Relaxed surfaces of Cu6Sn5 (C2/c)

Miller indices refer to the conventional cell with roughly a = 11.0 Å, b = 7.2 Å, c = 9.8 Å, beta = 98.8°. A slab's termination, or an adsorbate's site, needn't be the most stable one. Unless it was free, the lattice is the bulk crystal's, which may come from another functional.

A (112) slab with CO added as an adsorbate (CCu36OSn30), relaxed in r2SCAN with the first 38 atoms held:
68
Lattice="6.5878 0 0 0.2216 16.1875 0 0 0 24.3839" pbc="T T F"
Sn 0.321 2.424 6.062
Sn 1.918 12.123 6.132
Sn 4.454 15.506 6.172
Sn 5.765 8.939 6.287
Cu 6.476 13.814 6.278
Sn 3.015 5.606 6.35
Cu 4.223 13.067 7.223
Cu 2.12 14.57 7.211
Cu 5.335 6.466 7.329
Cu 6.204 11.461 7.278
Cu 6.542 0.012 7.407
Cu 3.466 8.089 7.4
Cu 1.484 9.79 7.381
Cu 4.669 1.638 7.452
Cu 2.576 3.179 7.487
Cu 0.702 4.759 7.487
Sn 1.071 7.267 8.174
Sn 3.885 10.623 8.183
Sn 2.385 0.692 8.362
Sn 4.859 4.104 8.379
Cu 0.343 2.412 8.7
Sn 6.442 13.836 8.789
Sn 3.086 13.678 9.529
Sn 4.564 7.242 9.744
Cu 2.474 8.958 9.733
Sn 0.394 10.69 9.711
Sn 5.459 0.648 9.92
Sn 1.795 4.186 9.966
Cu 0.263 8.187 10.735
Cu 4.711 9.745 10.778
Cu 1.251 1.589 10.935
Cu 5.975 3.244 10.942
Cu 4.112 4.9 10.948
Cu 2.792 11.338 10.942
Cu 3.355 16.05 10.912
Cu 2.229 6.626 10.972
Cu 0.873 12.931 11.106
Cu 5.321 14.489 11.148
Sn 3.566 2.303 11.918
Sn 6.492 5.85 11.963
Cu 3.108 13.728 12.14
Sn 1.017 15.438 12.135
Sn 5.183 11.985 12.16
Sn 2.484 8.997 12.335
Cu 5.032 4.071 13.175
Sn 5.716 8.84 13.187
Sn 0.508 2.38 13.498
Sn 2.999 5.796 13.483
Sn 1.679 12.047 13.663
Sn 4.508 15.423 13.704
Cu 4.668 1.737 14.4
Cu 2.789 3.312 14.383
Cu 0.7 4.843 14.404
Cu 0.028 0.024 14.548
Cu 5.43 6.475 14.472
Cu 4.093 12.901 14.467
Cu 2.113 14.585 14.465
Cu 3.481 8.124 14.624
Cu 1.339 9.583 14.626
Cu 5.941 11.208 14.59
Sn 2.349 0.885 15.526
Sn 6.408 13.732 15.568
Sn 1.219 7.107 15.686
Sn 3.585 10.603 15.712
Sn 5.033 4.078 15.813
Cu 5.696 8.87 15.769
C 5.651 8.75 17.594
O 5.611 8.674 18.73

A (112) slab with CO added as an adsorbate (CCu36OSn30), relaxed in r2SCAN with the first 38 atoms held:
68
Lattice="6.5878 0 0 0.2216 16.1875 0 0 0 24.3839" pbc="T T F"
Sn 0.321 2.424 6.062
Sn 1.918 12.123 6.132
Sn 4.454 15.506 6.172
Sn 5.765 8.939 6.287
Cu 6.476 13.814 6.278
Sn 3.015 5.606 6.35
Cu 4.223 13.067 7.223
Cu 2.12 14.57 7.211
Cu 5.335 6.466 7.329
Cu 6.204 11.461 7.278
Cu 6.542 0.012 7.407
Cu 3.466 8.089 7.4
Cu 1.484 9.79 7.381
Cu 4.669 1.638 7.452
Cu 2.576 3.179 7.487
Cu 0.702 4.759 7.487
Sn 1.071 7.267 8.174
Sn 3.885 10.623 8.183
Sn 2.385 0.692 8.362
Sn 4.859 4.104 8.379
Cu 0.343 2.412 8.7
Sn 6.442 13.836 8.789
Sn 3.086 13.678 9.529
Sn 4.564 7.242 9.744
Cu 2.474 8.958 9.733
Sn 0.394 10.69 9.711
Sn 5.459 0.648 9.92
Sn 1.795 4.186 9.966
Cu 0.263 8.187 10.735
Cu 4.711 9.745 10.778
Cu 1.251 1.589 10.935
Cu 5.975 3.244 10.942
Cu 4.112 4.9 10.948
Cu 2.792 11.338 10.942
Cu 3.355 16.05 10.912
Cu 2.229 6.626 10.972
Cu 0.873 12.931 11.106
Cu 5.321 14.489 11.148
Sn 6.461 5.82 11.946
Sn 3.576 2.291 11.976
Cu 3.112 13.72 12.146
Sn 1.019 15.425 12.105
Sn 5.187 12.006 12.167
Sn 2.478 9.009 12.352
Sn 5.733 8.876 13.084
Cu 5.011 4.033 13.289
Sn 0.508 2.384 13.4
Sn 2.917 5.803 13.471
Sn 1.711 12.058 13.703
Sn 4.468 15.491 13.701
Cu 2.745 3.314 14.388
Cu 0.614 4.84 14.438
Cu 5.418 6.559 14.386
Cu 4.102 12.909 14.487
Cu 2.122 14.596 14.472
Cu 0.238 16.185 14.484
Cu 5.968 11.23 14.587
Cu 4.764 1.811 14.731
Cu 3.446 8.101 14.664
Cu 1.36 9.616 14.67
Sn 2.244 0.915 15.517
Cu 5.694 8.881 15.597
Sn 6.4 13.748 15.565
Sn 1.113 7.161 15.708
Sn 3.668 10.562 15.741
Sn 4.617 4.547 15.899
C 5.315 1.661 16.514
O 5.554 1.4 17.601
